Relaxed surfaces of Ag2SiTe2Se (Cmc21)

Miller indices refer to the conventional cell with roughly a = 13.2 Å, b = 7.6 Å, c = 7.0 Å. A slab's termination, or an adsorbate's site, needn't be the most stable one. Unless it was free, the lattice is the bulk crystal's, which may come from another functional.

A (100) slab (8 Ag, 4 Se, 4 Si and 8 Te atoms), relaxed in r2SCAN+rVV10:
24
Lattice="6.8729 0 0 0 7.4627 0 0 0 25.0642" pbc="T T F"
Te 0.75 1.575 7.156
Te 4.186 5.888 7.156
Ag 3.107 0.695 8.228
Ag 6.543 6.768 8.228
Si 0.167 2.653 9.276
Se 4.601 2.693 9.307
Se 1.165 4.77 9.307
Si 3.603 4.81 9.276
Ag 3.511 1.197 11.21
Ag 0.075 6.266 11.21
Te 0.787 1.453 11.358
Te 4.224 6.01 11.358
Te 4.224 2.278 13.706
Te 0.787 5.184 13.706
Ag 0.075 2.534 13.855
Ag 3.511 4.928 13.855
Se 1.165 1.038 15.757
Si 3.603 1.078 15.789
Si 0.167 6.384 15.789
Se 4.601 6.424 15.757
Ag 6.543 3.037 16.837
Ag 3.107 4.426 16.837
Te 4.186 2.156 17.908
Te 0.75 5.306 17.908

A (110) slab (8 Ag, 4 Se, 4 Si and 8 Te atoms), relaxed in r2SCAN+rVV10:
24
Lattice="6.8729 0 0 0 7.5101 0 0 0 25.5303" pbc="T T F"
Te 4.144 1.087 7.091
Se 1.068 6.053 7.079
Si 3.063 6.562 7.817
Ag 6.596 0.529 8.216
Te 4.294 4.956 9.196
Ag 3.462 2.256 9.53
Ag 0.143 5.392 9.463
Te 0.731 2.579 9.766
Ag 3.602 6.317 11.497
Se 4.576 1.305 11.815
Si 0.157 1.374 11.843
Te 0.868 6.509 11.854
Si 3.593 2.334 13.688
Se 1.139 2.403 13.715
Te 4.304 4.709 13.676
Ag 0.166 4.901 14.033
Te 4.168 1.129 15.764
Ag 0.025 1.452 16
Ag 3.58 5.826 16.067
Te 0.858 6.261 16.334
Ag 3.159 3.179 17.314
Si 6.499 4.656 17.713
Te 0.708 2.621 18.439
Se 4.505 5.165 18.451

A (010) slab (12 Ag, 6 Se, 6 Si and 12 Te atoms), relaxed in r2SCAN+rVV10 with the first 12 atoms held:
36
Lattice="6.8729 0 0 0 13.0351 0 0 0 23.4939" pbc="T T F"
Se 1.076 6.518 10.931
Si 3.521 6.518 10.964
Ag 3.441 1.923 11.064
Ag 3.441 11.112 11.064
Te 0.717 2.073 11.354
Te 0.717 10.962 11.354
Te 4.153 4.444 12.14
Te 4.153 8.591 12.14
Ag 0.005 4.595 12.43
Ag 0.005 8.441 12.43
Si 0.084 0 12.53
Se 4.512 0 12.563
Se 1.201 0 7.117
Te 0.501 4.554 7.355
Te 0.501 8.481 7.355
Si 3.163 0 8.065
Ag 2.982 4.179 8.328
Ag 2.982 8.856 8.328
Te 4.529 1.983 8.458
Te 4.529 11.052 8.458
Ag 0.58 2.095 8.617
Ag 0.58 10.94 8.617
Si 0.032 6.518 8.778
Se 4.386 6.518 8.819
Se 0.95 0 14.675
Si 3.469 0 14.716
Ag 4.016 4.422 14.877
Ag 4.016 8.613 14.877
Te 1.092 4.535 15.036
Te 1.092 8.5 15.036
Ag 6.418 2.338 15.166
Ag 6.418 10.697 15.166
Si 6.6 6.518 15.429
Te 3.937 1.964 16.139
Te 3.937 11.071 16.139
Se 4.638 6.518 16.377

A (100) slab (12 Ag, 6 Se, 6 Si and 12 Te atoms), relaxed in r2SCAN+rVV10 with the first 12 atoms held:
36
Lattice="6.8729 0 0 0 7.4627 0 0 0 31.5817" pbc="T T F"
Te 4.153 2.259 13.718
Te 0.717 5.204 13.718
Ag 0.005 2.548 13.868
Ag 3.441 4.914 13.868
Se 1.076 1.05 15.791
Si 3.521 1.082 15.791
Si 0.084 6.38 15.791
Se 4.512 6.413 15.791
Ag 0.005 2.548 17.714
Ag 3.441 4.914 17.714
Te 4.153 2.259 17.864
Te 0.717 5.204 17.864
Te 0.702 1.584 7.153
Te 4.138 5.879 7.153
Ag 3.066 0.697 8.202
Ag 6.502 6.766 8.202
Si 0.116 2.653 9.278
Se 4.55 2.691 9.31
Se 1.114 4.771 9.31
Si 3.553 4.81 9.278
Ag 3.462 1.179 11.196
Ag 0.026 6.283 11.196
Te 0.741 1.465 11.365
Te 4.177 5.998 11.365
Te 0.741 1.465 20.217
Te 4.177 5.998 20.217
Ag 3.462 1.179 20.386
Ag 0.026 6.283 20.386
Si 0.116 2.653 22.304
Se 4.55 2.691 22.272
Se 1.114 4.771 22.272
Si 3.553 4.81 22.304
Ag 3.066 0.697 23.38
Ag 6.502 6.766 23.38
Te 0.702 1.584 24.429
Te 4.138 5.879 24.429
